Relaxed structures: In0.9375Ga0.0625As/AlAs0.75Sb0.25 on AlAs0.375Sb0.625(001)

Each layer is strained to the substrate's lattice, and an alloy is one quasirandom cell.

A superlattice of the two layers (Al24As42GaIn23Sb6), relaxed in r2SCAN:
96
Lattice="8.4527 0 0 0 8.4527 0 0 0 35.2392" pbc="T T T"
In 0.032 0.017 0.716
In 8.452 4.208 0.663
In 4.196 0.093 0.813
In 4.23 4.122 0.756
As 2.086 0.037 2.342
As 6.367 0.025 2.273
As 2.089 4.187 2.272
As 6.367 4.197 2.263
In 2.113 6.32 3.808
In 6.342 6.336 3.788
In 2.086 2.132 3.913
In 6.37 2.113 3.852
As 4.235 6.334 5.347
As 4.255 2.117 5.406
As 8.447 6.334 5.354
As 8.426 2.117 5.462
In 4.256 4.251 6.938
In 4.254 8.427 6.931
In 8.427 4.265 6.959
In 8.43 8.413 6.951
As 2.121 4.231 8.452
As 6.337 4.33 8.547
As 6.337 8.349 8.545
As 2.121 8.448 8.45
In 2.115 2.113 9.991
In 6.34 2.116 9.988
In 2.117 6.34 9.996
Ga 6.339 6.337 9.99
As 4.331 6.335 11.434
As 8.351 6.335 11.437
As 4.231 2.12 11.533
As 8.451 2.12 11.533
In 4.248 4.257 13.046
In 4.265 8.424 13.023
In 8.416 8.427 13.03
In 8.433 4.254 13.053
As 2.118 8.423 14.522
As 6.336 4.238 14.628
As 2.119 4.257 14.584
As 6.335 8.443 14.624
In 2.13 2.083 16.071
In 2.115 6.374 16.141
In 6.325 2.114 16.158
In 6.337 6.341 16.191
As 0.03 2.092 17.654
As 4.198 2.094 17.712
As 0.019 6.363 17.731
As 4.206 6.362 17.741
Al 0.006 0.034 19.042
Al 0.094 4.197 18.956
Al 4.127 4.223 19.005
Al 4.223 0.007 19.085
As 2.093 0.023 20.395
As 6.365 0.03 20.434
As 2.088 4.202 20.401
Sb 6.359 4.207 20.437
Al 2.021 6.346 21.692
Al 2.1 2.103 21.781
Al 6.461 6.448 21.843
Al 6.35 2.017 21.928
As 0.057 2.096 23.214
As 4.168 2.093 23.198
As 0.072 6.357 23.215
Sb 4.184 6.352 23.2
Al 0.126 0.006 24.581
Al 4.112 4.119 24.63
Al 0.109 4.219 24.56
Al 4.095 0.1 24.655
Sb 6.352 4.209 26.048
As 2.092 0.017 26.071
Sb 6.352 0.015 26.051
As 2.094 4.209 26.063
Al 2.095 2.099 27.431
Al 2.111 6.354 27.409
Al 6.351 2.114 27.626
Al 6.335 6.337 27.598
As 0.056 6.354 28.848
As 0.059 2.099 28.855
As 4.164 2.1 28.857
As 4.164 6.354 28.851
Al 0.121 4.215 30.148
Al 0.036 0.014 30.214
Al 4.095 4.229 30.17
Al 4.186 8.451 30.233
As 6.354 0.019 31.541
As 2.096 0.01 31.605
As 2.093 4.212 31.621
Sb 6.348 4.219 31.568
Al 2.02 6.348 32.924
Al 6.338 2.008 33.035
Al 2.109 2.098 32.988
Al 6.445 6.458 32.975
As 0.01 2.087 34.333
As 4.212 2.08 34.34
As 0.02 6.365 34.363
Sb 4.217 6.361 34.381
